Relaxed point defects in MoO3 (P21/m)

Each is one defect in a periodic cell, named by the atoms that it adds and removes. Nearby atoms may have rearranged, and its site needn't be the most stable one. Unless it was free, the lattice is the bulk crystal's, which may come from another functional.

One O vacancy (Mo18O53, charge +2), loosely relaxed in r2SCAN+rVV10:
71
Lattice="-5.5631 3.6769 6.8801 -6.1546 -3.6769 -6.8779 -1.6572 -7.3537 6.8793" pbc="T T T"
O -5.771 -2.754 -3.973
O -7.926 -4.536 -3.111
Mo -8.107 -4.59 -1.454
Mo -8.109 -0.939 -1.479
Mo -4.205 -4.581 -1.428
O -9.844 -0.948 -1.356
Mo -4.207 -0.897 -1.417
O -5.933 -4.585 -1.228
O -5.939 -0.876 -1.192
O -2.013 -0.908 -1.206
O -7.808 -6.436 -0.925
O -7.808 -2.748 -0.899
O -3.904 -2.735 -0.867
O -7.644 -8.325 0.846
O -7.785 -4.588 0.916
O -3.855 -4.601 0.949
O -11.545 -0.864 0.856
O -7.925 -0.879 0.887
O -3.887 -0.87 1.011
O -9.666 -6.483 1.241
O -5.746 -6.398 1.224
O -9.663 -2.795 1.239
O -5.772 -2.699 1.239
Mo -7.978 -10.107 1.345
O -1.852 -2.68 1.263
Mo -7.466 -6.421 1.416
Mo -11.382 -2.763 1.437
Mo -7.499 -2.752 1.441
Mo -3.577 -2.775 1.471
O -7.978 0.921 2.938
O -7.65 -6.462 3.064
O -3.767 -6.467 3.096
O -3.763 -2.785 3.123
O -11.559 -2.729 3.088
O -7.662 -2.736 3.093
O -3.806 0.924 3.213
O -1.821 -4.594 3.715
O -9.523 -8.318 3.751
O -5.711 -8.221 3.811
O -9.53 -4.597 3.753
O -5.715 -4.617 3.79
O -9.604 -0.933 3.801
O -5.727 -0.895 3.786
Mo -9.763 -4.568 5.399
Mo -5.858 -4.613 5.445
Mo -1.941 -4.584 5.372
Mo -5.87 -0.937 5.446
Mo -5.859 2.73 5.394
O -11.498 -4.57 5.529
O -3.662 -4.617 5.643
O -3.68 -0.926 5.624
O -7.588 -4.644 5.683
O -7.592 -0.922 5.661
O -9.56 -6.436 6.027
O -5.546 -6.431 6.044
O -1.625 -6.442 5.971
O -9.458 -2.76 5.98
O -5.561 -2.779 5.998
O -5.563 0.915 5.984
O -9.585 -4.643 7.767
O -5.569 -0.923 7.812
O -5.532 -4.641 7.885
O -7.428 -2.841 8.131
Mo -9.182 -6.437 8.22
O -7.431 -6.431 8.222
O -3.577 -6.439 8.232
Mo -9.155 -2.775 8.325
Mo -5.233 -2.74 8.347
Mo -5.496 -6.433 8.442
O -5.395 -2.728 10.002
O -7.425 -4.66 10.61

One O vacancy (Mo18O53, charge +1, atomic moments summing to 0.9 μB), loosely relaxed in r2SCAN+rVV10:
71
Lattice="-5.5631 3.6769 6.8801 -6.1546 -3.6769 -6.8779 -1.6572 -7.3537 6.8793" pbc="T T T"
O -5.735 -2.749 -3.987
O -7.908 -4.536 -3.119
Mo -8.106 -4.59 -1.464
Mo -8.109 -0.939 -1.46
Mo -4.207 -4.579 -1.433
Mo -4.211 -0.892 -1.389
O -9.844 -0.943 -1.336
O -5.936 -4.582 -1.239
O -5.946 -0.874 -1.178
O -2.011 -0.904 -1.206
O -7.806 -6.431 -0.952
O -7.807 -2.75 -0.907
O -3.903 -2.739 -0.894
O -7.676 -8.3 0.838
O -7.797 -4.588 0.9
O -3.876 -4.59 0.912
O -11.585 -0.899 0.853
O -7.907 -0.887 0.887
O -3.879 -0.924 0.973
O -9.641 -6.465 1.236
O -5.767 -6.399 1.216
O -9.672 -2.783 1.226
O -5.786 -2.722 1.246
Mo -7.973 -10.114 1.337
O -1.829 -2.727 1.252
Mo -7.496 -6.424 1.426
Mo -11.4 -2.784 1.435
Mo -7.513 -2.759 1.441
Mo -3.57 -2.745 1.46
O -7.986 0.935 2.937
O -7.655 -6.456 3.079
O -3.78 -6.44 3.092
O -11.557 -2.76 3.091
O -7.675 -2.752 3.096
O -3.747 -2.766 3.116
O -3.797 0.923 3.255
O -1.808 -4.613 3.73
O -9.52 -8.308 3.769
O -5.707 -8.197 3.838
O -9.537 -4.609 3.768
O -5.711 -4.628 3.816
O -9.6 -0.941 3.795
O -5.733 -0.91 3.772
Mo -9.765 -4.567 5.415
Mo -1.939 -4.584 5.387
Mo -5.871 -0.939 5.434
Mo -5.858 2.729 5.405
Mo -5.863 -4.617 5.472
O -11.499 -4.572 5.55
O -3.661 -4.622 5.642
O -3.68 -0.928 5.6
O -7.597 -4.646 5.692
O -7.594 -0.924 5.651
O -9.562 -6.435 6.042
O -1.613 -6.443 5.989
O -9.462 -2.757 5.966
O -5.561 -2.775 5.976
O -5.562 0.91 5.954
O -5.547 -6.431 6.065
O -9.561 -4.619 7.757
O -5.527 -4.592 7.844
O -5.539 -0.936 7.775
O -7.44 -2.794 8.13
Mo -9.171 -6.428 8.222
O -7.429 -6.43 8.248
O -3.568 -6.438 8.265
Mo -5.227 -2.772 8.335
Mo -9.17 -2.746 8.318
Mo -5.482 -6.432 8.487
O -5.387 -2.755 9.993
O -7.418 -4.634 10.619

One Mo vacancy (Mo17O54, charge -6), loosely relaxed in r2SCAN+rVV10:
71
Lattice="-5.5631 3.6769 6.8801 -6.1546 -3.6769 -6.8779 -1.6572 -7.3537 6.8793" pbc="T T T"
O -7.901 -4.513 -3.135
O -4.915 -2.766 -2.532
Mo -4.28 -4.344 -1.624
Mo -4.262 -1.15 -1.601
Mo -8.103 -4.568 -1.473
Mo -8.078 -0.863 -1.433
O -5.965 -4.711 -1.233
O -9.805 -0.953 -1.197
O -5.964 -0.848 -1.224
O -2.093 -0.836 -1.245
O -7.893 -6.384 -0.948
O -7.767 -2.753 -0.936
O -3.501 -2.746 -0.742
O -7.811 -8.161 0.8
O -7.826 -4.61 0.821
O -3.919 -4.572 0.809
O -11.717 -1.041 0.776
O -7.716 -0.978 0.919
O -4.01 -1.004 0.932
O -5.763 -2.855 1.135
O -9.723 -6.415 1.204
O -9.621 -2.785 1.19
O -5.748 -6.397 1.253
Mo -7.509 -6.499 1.372
Mo -7.494 -2.802 1.39
Mo -3.591 -2.771 1.431
O -1.856 -2.796 1.352
Mo -11.383 -2.693 1.364
O -7.778 -6.463 3.036
O -3.68 -6.318 3.045
O -11.581 -2.691 3.032
O -7.57 -2.869 3.059
O -3.856 -2.828 3.099
O -3.893 0.875 3.17
O -7.681 0.897 3.268
O -5.606 -7.934 3.729
O -9.512 -1.292 3.729
O -5.714 -1.007 3.744
O -9.602 -8.325 3.781
O -5.698 -4.727 3.794
O -9.665 -4.468 3.777
O -1.774 -4.477 3.889
Mo -9.79 -4.492 5.449
Mo -5.908 -0.978 5.407
Mo -5.898 -4.708 5.458
Mo -5.917 2.782 5.536
O -7.64 -4.558 5.6
Mo -1.989 -4.627 5.555
O -7.638 -1.015 5.571
O -3.692 -0.873 5.576
O -11.522 -4.565 5.686
O -3.734 -4.645 5.687
O -1.656 -6.44 5.804
O -9.509 -6.394 5.875
O -5.546 -2.783 5.933
O -5.657 0.854 5.905
O -5.696 -6.453 5.955
O -9.52 -2.75 5.999
O -5.549 -0.915 7.698
O -9.376 -4.536 7.831
O -5.677 -4.525 7.786
O -7.523 -6.417 8.036
O -3.889 -6.412 7.995
O -7.428 -2.643 8.03
O -11.108 -6.426 8.14
Mo -9.17 -2.72 8.251
Mo -5.299 -2.741 8.276
Mo -5.56 -6.463 8.362
Mo -9.423 -6.442 8.458
O -5.469 -2.719 9.948
O -7.328 -4.655 10.75

One Mo vacancy (Mo17O54, charge -5, atomic moments summing to 0.8 μB), loosely relaxed in r2SCAN+rVV10:
71
Lattice="-5.5631 3.6769 6.8801 -6.1546 -3.6769 -6.8779 -1.6572 -7.3537 6.8793" pbc="T T T"
O -7.898 -4.52 -3.115
O -5.083 -2.753 -2.527
Mo -4.204 -1.066 -1.583
Mo -8.125 -4.578 -1.458
Mo -4.245 -4.443 -1.528
Mo -8.098 -0.882 -1.426
O -5.958 -4.645 -1.21
O -9.822 -0.931 -1.202
O -5.936 -0.935 -1.25
O -2.09 -0.857 -1.23
O -7.858 -6.382 -0.948
O -7.799 -2.757 -0.918
O -3.582 -2.755 -0.796
O -7.806 -8.159 0.801
O -7.825 -4.611 0.83
O -3.913 -4.57 0.821
O -11.717 -1.045 0.781
O -7.705 -0.98 0.901
O -4.003 -1.006 0.936
O -9.717 -6.421 1.21
O -5.739 -6.398 1.247
O -5.764 -2.862 1.192
O -9.626 -2.781 1.191
O -1.865 -2.797 1.327
Mo -7.502 -6.501 1.382
Mo -7.503 -2.8 1.405
Mo -11.385 -2.694 1.377
Mo -3.598 -2.761 1.457
O -11.567 -2.68 3.049
O -7.749 -6.479 3.051
O -3.689 -6.355 3.059
O -7.63 -2.838 3.072
O -3.817 -2.802 3.124
O -7.691 0.919 3.244
O -3.865 0.891 3.179
O -5.578 -8.039 3.69
O -9.517 -1.124 3.735
O -5.726 -0.997 3.744
O -9.607 -8.338 3.791
O -5.693 -4.665 3.781
O -9.664 -4.516 3.774
O -1.765 -4.479 3.898
Mo -5.893 -4.682 5.444
Mo -9.783 -4.524 5.444
Mo -5.899 -0.966 5.409
Mo -5.904 2.782 5.543
Mo -1.994 -4.628 5.561
O -7.631 -4.543 5.586
O -7.629 -1 5.594
O -3.71 -0.897 5.572
O -11.503 -4.589 5.69
O -3.739 -4.64 5.683
O -1.666 -6.438 5.809
O -5.705 -6.477 5.89
O -9.463 -6.412 5.863
O -5.55 -2.781 5.93
O -5.635 0.856 5.901
O -9.53 -2.721 5.952
O -5.546 -0.918 7.704
O -9.369 -4.53 7.78
O -5.681 -4.53 7.758
O -7.51 -6.425 8.021
O -3.898 -6.413 7.964
O -7.437 -2.645 8.037
O -11.093 -6.429 8.098
Mo -9.173 -2.726 8.267
Mo -5.293 -2.744 8.272
Mo -5.557 -6.454 8.373
Mo -9.412 -6.44 8.434
O -5.476 -2.74 9.941
O -7.331 -4.657 10.757

One interstitial O atom (Mo18O55, charge -2), loosely relaxed in r2SCAN+rVV10:
73
Lattice="-5.5631 3.6769 6.8801 -6.1546 -3.6769 -6.8779 -1.6572 -7.3537 6.8793" pbc="T T T"
O -6.054 -2.773 -3.781
O -7.942 -4.635 -3.058
Mo -4.201 -0.939 -1.459
Mo -8.098 -4.602 -1.397
Mo -4.224 -4.629 -1.429
Mo -8.093 -0.914 -1.436
O -1.992 -0.919 -1.346
O -5.953 -4.609 -1.177
O -5.928 -0.946 -1.226
O -9.811 -0.94 -1.145
O -7.799 -6.451 -0.86
O -7.801 -2.794 -0.887
O -3.876 -2.757 -0.948
O -3.846 -4.612 0.83
O -7.763 -0.894 0.819
O -7.778 -8.276 0.916
O -11.679 -0.912 0.91
O -3.877 -0.947 0.87
O -7.777 -4.595 0.95
O -9.687 -6.456 1.239
O -5.741 -2.751 1.202
O -1.834 -2.753 1.203
O -5.746 -6.466 1.308
O -9.686 -2.767 1.251
Mo -7.481 -10.102 1.449
Mo -3.582 -2.866 1.388
Mo -11.416 -2.777 1.448
Mo -7.476 -2.641 1.397
Mo -7.487 -6.404 1.456
O -3.747 -2.864 3.05
O -7.707 -6.455 3.109
O -3.811 -6.001 3.14
O -11.593 -2.761 3.105
O -7.642 -2.578 3.057
O -3.733 0.805 3.098
O -7.665 0.446 3.204
O -9.495 -4.483 3.693
O -9.632 -8.425 3.78
O -5.788 -8.294 3.758
O -1.796 -4.561 3.783
O -5.752 -4.515 3.779
O -5.584 -0.994 3.831
O -9.704 -0.932 3.784
Mo -9.796 -4.59 5.355
Mo -5.872 -4.603 5.438
Mo -1.954 -4.594 5.439
O -11.533 -4.591 5.484
Mo -5.846 -0.948 5.473
Mo -5.806 2.744 5.49
O -7.586 -4.613 5.623
O -3.686 -4.596 5.645
O -7.577 -0.941 5.599
O -9.471 -6.448 5.683
O -3.672 -0.949 5.704
O -5.555 -6.448 5.937
O -9.46 -2.745 5.874
O -1.632 -6.428 5.993
O -5.565 -2.779 6.024
O -5.549 0.895 6.009
O -9.573 -4.637 7.382
O -5.532 -4.629 7.811
O -5.557 -0.944 7.811
O -3.525 -6.451 8.092
O -11.299 -6.416 8.21
O -7.43 -6.401 8.167
O -7.437 -2.833 8.167
Mo -5.26 -6.505 8.317
Mo -5.264 -2.799 8.342
Mo -9.145 -6.243 8.546
Mo -9.164 -2.981 8.482
O -9.095 -4.609 9.544
O -5.385 -2.762 10.006
O -7.107 -4.633 10.748

One interstitial O atom (Mo18O55, charge -1, atomic moments summing to 0.9 μB), loosely relaxed in r2SCAN+rVV10:
73
Lattice="-5.5631 3.6769 6.8801 -6.1546 -3.6769 -6.8779 -1.6572 -7.3537 6.8793" pbc="T T T"
O -6.043 -2.775 -3.771
O -7.957 -4.63 -3.069
Mo -8.102 -4.605 -1.408
Mo -4.219 -4.626 -1.427
Mo -8.109 -0.92 -1.448
Mo -4.212 -0.934 -1.443
O -2.017 -0.918 -1.28
O -5.949 -4.612 -1.199
O -9.834 -0.938 -1.203
O -5.938 -0.943 -1.239
O -7.796 -6.446 -0.856
O -7.806 -2.783 -0.898
O -3.888 -2.763 -0.943
O -3.859 -4.601 0.824
O -7.781 -0.915 0.822
O -7.759 -8.279 0.923
O -7.788 -4.598 0.945
O -11.689 -0.918 0.907
O -3.876 -0.944 0.883
O -9.677 -2.762 1.248
O -5.747 -2.756 1.212
O -1.835 -2.764 1.213
O -9.675 -6.464 1.254
O -5.747 -6.436 1.315
Mo -11.404 -2.773 1.447
Mo -3.575 -2.828 1.4
Mo -7.478 -2.698 1.408
Mo -7.48 -10.112 1.459
Mo -7.484 -6.417 1.466
O -7.696 -6.454 3.119
O -3.75 -5.971 3.112
O -3.744 -2.85 3.058
O -11.581 -2.757 3.103
O -7.646 -2.635 3.065
O -3.757 0.854 3.091
O -7.6 0.432 3.162
O -9.536 -4.519 3.709
O -9.62 -8.366 3.769
O -5.742 -8.28 3.776
O -1.768 -4.55 3.802
O -5.748 -4.537 3.788
O -9.668 -0.957 3.789
O -5.58 -1.005 3.827
Mo -9.777 -4.596 5.371
Mo -5.873 -4.602 5.446
O -11.509 -4.598 5.526
Mo -1.95 -4.592 5.454
Mo -5.844 -0.947 5.469
Mo -5.84 2.751 5.488
O -7.594 -4.607 5.639
O -3.683 -4.601 5.645
O -7.576 -0.945 5.597
O -3.673 -0.944 5.7
O -9.468 -6.446 5.801
O -9.461 -2.763 5.941
O -5.561 -6.444 5.959
O -1.637 -6.433 5.999
O -5.557 -2.78 6.023
O -5.557 0.904 5.993
O -9.601 -4.636 7.493
O -5.552 -4.623 7.812
O -5.543 -0.939 7.802
O -7.431 -6.446 8.115
O -3.515 -6.443 8.111
O -7.429 -2.788 8.127
O -11.302 -6.455 8.212
Mo -5.246 -6.481 8.314
Mo -5.249 -2.788 8.335
Mo -9.15 -2.845 8.418
Mo -9.142 -6.398 8.456
O -9.09 -4.611 9.38
O -5.408 -2.762 9.995
O -7.234 -4.605 10.72

One interstitial Mo atom (Mo19O54, charge +6), loosely relaxed in r2SCAN+rVV10:
73
Lattice="-5.5631 3.6769 6.8801 -6.1546 -3.6769 -6.8779 -1.6572 -7.3537 6.8793" pbc="T T T"
O -6.008 -2.705 -3.667
O -8.021 -4.56 -3.131
Mo -8.111 -0.988 -1.554
Mo -8.141 -4.593 -1.476
Mo -4.256 -4.601 -1.451
Mo -4.254 -0.995 -1.477
O -5.976 -4.595 -1.299
O -9.846 -0.922 -1.277
O -5.979 -0.942 -1.344
O -1.958 -0.872 -1.179
O -7.826 -6.42 -0.902
O -7.832 -2.756 -0.938
O -3.88 -2.769 -0.903
O -3.851 -0.909 0.832
O -7.819 -4.582 0.936
O -3.865 -4.608 0.925
O -11.698 -0.857 0.93
O -7.801 -0.904 0.889
O -7.785 -8.292 1.008
O -5.749 -2.727 1.204
O -9.692 -6.481 1.331
O -5.755 -6.449 1.265
O -9.699 -2.722 1.317
O -1.838 -2.747 1.312
Mo -7.469 -6.37 1.506
Mo -7.463 -2.78 1.459
Mo -3.577 -2.79 1.463
Mo -7.69 -10.019 1.573
Mo -11.403 -2.741 1.571
O -3.848 0.906 2.927
O -7.673 0.919 2.965
O -3.692 -6.5 3.098
O -7.587 -2.714 3.112
O -3.819 -2.706 3.101
O -7.635 -6.398 3.155
O -11.55 -2.691 3.216
Mo -5.82 0.893 3.151
O -9.662 -8.371 3.673
O -5.655 -4.668 3.697
O -9.637 -4.552 3.665
O -1.803 -4.521 3.715
O -5.63 -8.341 3.765
O -9.56 -0.863 3.788
O -5.705 -0.714 3.9
Mo -5.857 -4.648 5.337
Mo -9.762 -4.535 5.315
Mo -1.948 -4.511 5.364
O -7.577 -4.623 5.536
O -11.481 -4.602 5.587
O -3.668 -4.622 5.61
O -7.528 -0.943 5.748
O -3.727 -0.905 5.654
Mo -5.832 -0.987 5.846
Mo -5.82 2.845 5.764
O -9.451 -2.758 5.934
O -5.545 -2.766 5.855
O -5.578 -6.475 6
O -9.476 -6.445 5.985
O -1.627 -6.413 5.96
O -5.579 0.94 6.083
O -5.535 -4.634 7.716
O -9.423 -4.627 7.762
O -5.543 -0.955 7.836
Mo -5.196 -6.465 8.049
Mo -9.636 -6.442 7.985
O -11.388 -6.436 8.106
O -3.473 -6.44 8.111
O -7.383 -2.8 8.113
O -7.455 -6.475 8.214
Mo -9.118 -2.746 8.329
Mo -5.248 -2.845 8.447
O -5.43 -2.887 10.091
O -7.346 -4.809 10.751

One interstitial Mo atom (Mo19O54, charge +5, atomic moments summing to 0.9 μB), loosely relaxed in r2SCAN+rVV10:
73
Lattice="-5.5631 3.6769 6.8801 -6.1546 -3.6769 -6.8779 -1.6572 -7.3537 6.8793" pbc="T T T"
O -6.002 -2.709 -3.698
O -8.023 -4.59 -3.131
Mo -8.148 -4.62 -1.475
Mo -4.255 -4.599 -1.462
Mo -8.123 -0.988 -1.546
Mo -4.252 -0.979 -1.48
O -5.978 -0.949 -1.354
O -5.975 -4.591 -1.303
O -9.855 -0.907 -1.271
O -1.972 -0.874 -1.179
O -7.819 -6.435 -0.899
O -7.852 -2.765 -0.946
O -3.884 -2.766 -0.914
O -3.852 -0.919 0.817
O -7.824 -4.576 0.929
O -3.872 -4.602 0.916
O -7.808 -0.91 0.856
O -7.786 -8.271 1.021
O -11.703 -0.867 0.961
O -5.754 -2.723 1.19
O -9.677 -6.477 1.323
O -5.755 -6.438 1.255
O -1.83 -2.75 1.298
O -9.711 -2.718 1.327
Mo -7.469 -2.77 1.442
Mo -3.575 -2.787 1.444
Mo -7.658 -10.014 1.536
Mo -7.47 -6.364 1.502
Mo -11.414 -2.746 1.603
O -3.844 0.87 2.93
O -7.672 0.907 2.96
O -3.714 -6.493 3.092
O -7.598 -2.701 3.095
O -3.814 -2.705 3.082
O -7.626 -6.385 3.154
O -11.547 -2.708 3.248
Mo -5.791 0.891 3.176
O -9.672 -8.369 3.678
O -9.624 -4.565 3.662
O -5.658 -4.606 3.706
O -1.796 -4.574 3.726
O -5.628 -8.326 3.76
O -9.569 -0.861 3.773
O -5.727 -0.734 3.895
Mo -9.746 -4.541 5.315
Mo -5.851 -4.6 5.35
Mo -1.95 -4.557 5.377
O -7.58 -4.612 5.548
O -11.46 -4.591 5.586
O -3.676 -4.626 5.61
O -7.549 -0.94 5.74
O -3.731 -0.932 5.653
Mo -5.837 2.819 5.796
O -9.452 -2.749 5.923
Mo -5.854 -0.962 5.857
O -5.585 -6.464 6.003
O -9.464 -6.448 5.98
O -1.61 -6.373 6.035
O -5.528 -2.805 5.977
O -5.563 0.937 5.993
O -9.422 -4.62 7.745
O -5.54 -4.652 7.754
O -5.542 -0.943 7.87
Mo -5.192 -6.467 8.041
Mo -9.59 -6.438 8.005
O -11.361 -6.425 8.107
O -3.475 -6.436 8.117
O -7.396 -2.794 8.118
O -7.463 -6.477 8.212
Mo -9.125 -2.746 8.324
Mo -5.237 -2.836 8.413
O -5.433 -2.884 10.057
O -7.362 -4.807 10.735

O in place of one Mo atom (Mo17O55, charge -2), loosely relaxed in r2SCAN+rVV10:
72
Lattice="-5.5631 3.6769 6.8801 -6.1546 -3.6769 -6.8779 -1.6572 -7.3537 6.8793" pbc="T T T"
O -5.35 -2.767 -5.138
O -5.245 -2.771 -3.906
O -7.894 -4.505 -3.118
Mo -8.132 -4.584 -1.467
Mo -4.202 -4.624 -1.41
Mo -8.131 -0.933 -1.428
Mo -4.208 -0.902 -1.379
O -5.932 -4.575 -1.267
O -9.856 -0.936 -1.266
O -5.947 -0.913 -1.218
O -2.077 -0.934 -1.176
O -7.811 -6.369 -0.972
O -3.933 -2.764 -0.922
O -7.817 -2.744 -0.891
O -7.836 -8.104 0.774
O -11.724 -1.102 0.767
O -7.788 -4.59 0.857
O -3.929 -4.596 0.907
O -7.859 -0.911 0.943
O -3.91 -0.928 0.919
O -9.644 -2.818 1.217
O -5.815 -2.741 1.244
O -9.72 -6.368 1.268
O -5.735 -6.423 1.252
O -1.917 -2.805 1.266
Mo -7.508 -6.478 1.408
Mo -11.408 -2.739 1.399
Mo -7.558 -2.806 1.455
Mo -3.636 -2.752 1.461
O -7.714 -6.517 3.078
O -7.691 -2.835 3.118
O -11.591 -2.683 3.069
O -3.808 -2.749 3.122
O -7.773 0.903 3.132
O -3.759 -6.412 3.152
O -3.74 0.913 3.16
O -5.761 -0.947 3.748
O -9.57 -8.312 3.798
O -5.672 -8.17 3.842
O -9.615 -4.618 3.806
O -5.725 -4.63 3.816
O -1.799 -4.486 3.837
O -9.559 -1.033 3.814
Mo -5.895 -0.927 5.414
Mo -9.796 -4.611 5.463
Mo -5.889 -4.596 5.475
Mo -2.002 -4.606 5.497
Mo -5.904 2.782 5.511
O -11.517 -4.596 5.645
O -3.715 -0.936 5.564
O -7.626 -4.62 5.67
O -3.739 -4.58 5.665
O -7.628 -0.953 5.652
O -1.706 -6.432 5.79
O -5.585 0.847 5.908
O -9.512 -6.446 6.029
O -5.582 -6.427 6.038
O -9.496 -2.783 6.012
O -5.593 -2.774 5.97
O -5.614 -0.947 7.747
O -9.506 -4.631 7.837
O -5.582 -4.572 7.808
O -11.447 -6.43 7.921
O -7.499 -2.775 8.124
O -7.457 -6.448 8.173
O -3.546 -6.418 8.161
Mo -5.289 -2.731 8.337
Mo -9.166 -6.457 8.361
Mo -5.211 -6.414 8.371
Mo -9.23 -2.758 8.368
O -5.479 -2.743 9.999
O -7.394 -4.709 10.725

O in place of one Mo atom (Mo17O55, charge -4), loosely relaxed in r2SCAN+rVV10:
72
Lattice="-5.5631 3.6769 6.8801 -6.1546 -3.6769 -6.8779 -1.6572 -7.3537 6.8793" pbc="T T T"
O -5.067 -2.805 -4.179
O -7.935 -4.499 -3.156
O -4.519 -2.77 -2.847
Mo -4.214 -4.528 -1.62
Mo -4.221 -0.974 -1.612
Mo -8.142 -4.569 -1.497
O -5.932 -4.583 -1.357
Mo -8.144 -0.884 -1.423
O -5.946 -0.904 -1.352
O -2.104 -0.902 -1.284
O -9.864 -0.928 -1.206
O -7.842 -6.357 -0.992
O -7.813 -2.729 -0.956
O -3.807 -2.743 -0.823
O -11.731 -1.05 0.73
O -7.839 -8.132 0.765
O -7.819 -4.593 0.775
O -3.928 -4.586 0.79
O -7.793 -0.947 0.933
O -3.994 -0.946 0.892
O -5.805 -2.802 1.138
O -9.749 -6.385 1.184
O -5.756 -6.381 1.239
O -9.65 -2.807 1.188
O -1.904 -2.78 1.219
Mo -11.417 -2.699 1.333
Mo -7.523 -6.482 1.352
Mo -7.533 -2.803 1.398
Mo -3.632 -2.757 1.366
O -7.799 -6.447 3.011
O -3.853 -2.817 3.034
O -11.649 -2.697 2.995
O -3.669 -6.283 3.063
O -7.59 -2.911 3.063
O -3.846 0.886 3.121
O -7.572 0.902 3.259
O -5.633 -7.77 3.708
O -9.542 -1.439 3.709
O -5.714 -1.002 3.717
O -9.661 -8.245 3.791
O -5.733 -4.722 3.802
O -9.679 -4.555 3.816
O -1.791 -4.454 3.866
Mo -5.907 -0.957 5.378
Mo -5.918 -4.667 5.46
Mo -9.821 -4.553 5.481
Mo -2.015 -4.608 5.525
O -7.65 -0.961 5.536
Mo -5.917 2.783 5.502
O -7.658 -4.61 5.632
O -3.723 -0.909 5.553
O -11.545 -4.594 5.693
O -3.758 -4.604 5.667
O -1.713 -6.433 5.764
O -5.6 -2.786 5.916
O -5.626 0.847 5.861
O -5.652 -6.455 6.008
O -9.553 -6.424 6.021
O -9.533 -2.763 5.997
O -5.606 -0.925 7.669
O -5.651 -4.56 7.773
O -9.474 -4.574 7.857
O -7.47 -2.715 8.006
O -7.558 -6.428 8.081
O -3.702 -6.424 8.069
Mo -5.368 -6.446 8.321
Mo -9.204 -2.719 8.276
Mo -5.319 -2.728 8.261
O -11.284 -6.456 8.527
Mo -9.3 -6.441 8.47
O -5.504 -2.699 9.927
O -7.321 -4.666 10.719

O in place of one Mo atom (Mo17O55, charge -6), loosely relaxed in r2SCAN+rVV10:
72
Lattice="-5.5631 3.6769 6.8801 -6.1546 -3.6769 -6.8779 -1.6572 -7.3537 6.8793" pbc="T T T"
O -6.218 -2.302 -3.881
O -7.993 -4.648 -3.096
O -6.65 -2.485 -2.668
Mo -7.936 -0.982 -1.678
Mo -4.212 -4.632 -1.476
Mo -4.041 -0.921 -1.487
Mo -8.136 -4.608 -1.43
O -5.948 -4.678 -1.262
O -9.711 -0.994 -1.274
O -5.848 -0.876 -1.319
O -1.975 -0.947 -1.251
O -3.947 -2.813 -0.969
O -7.799 -6.394 -0.899
O -7.918 -2.833 -0.788
O -7.781 -8.176 0.773
O -3.881 -4.616 0.822
O -11.652 -1.05 0.752
O -7.794 -4.655 0.888
O -3.964 -1.01 0.879
O -7.639 -1.023 0.976
O -5.688 -6.452 1.209
O -5.752 -2.91 1.244
O -1.88 -2.796 1.167
O -9.691 -6.4 1.26
O -9.627 -2.812 1.257
Mo -7.456 -6.534 1.383
Mo -7.501 -2.83 1.434
Mo -3.613 -2.779 1.389
Mo -11.383 -2.69 1.372
O -11.616 -2.667 3.041
O -7.635 -6.525 3.06
O -3.697 -6.425 3.076
O -7.681 -2.844 3.105
O -3.747 -2.804 3.058
O -7.629 0.881 3.214
O -3.802 0.855 3.195
O -9.777 -7.962 3.589
O -5.592 -8.219 3.732
O -5.644 -4.606 3.748
O -5.684 -1.05 3.735
O -9.639 -0.943 3.737
O -9.606 -4.642 3.76
O -1.739 -4.44 3.879
Mo -9.714 -4.673 5.432
Mo -5.817 -4.615 5.415
Mo -5.869 -0.956 5.399
Mo -1.947 -4.623 5.541
Mo -5.738 2.76 5.473
O -7.579 -4.563 5.564
O -7.62 -0.96 5.566
O -3.726 -1.002 5.625
O -11.449 -4.622 5.671
O -3.709 -4.566 5.669
O -1.681 -6.435 5.756
O -9.408 -6.475 5.876
O -5.592 -6.396 5.9
O -9.464 -2.788 5.941
O -5.557 0.832 5.865
O -5.588 -2.764 5.987
O -5.55 -0.905 7.69
O -9.301 -4.57 7.766
O -5.624 -4.514 7.82
O -3.862 -6.466 7.956
O -7.432 -6.445 8.004
O -11.041 -6.427 8.086
O -7.422 -2.655 8.059
Mo -9.154 -2.782 8.28
Mo -5.273 -2.707 8.29
Mo -9.367 -6.51 8.405
Mo -5.516 -6.425 8.389
O -5.531 -2.615 9.942
O -7.254 -4.651 10.68
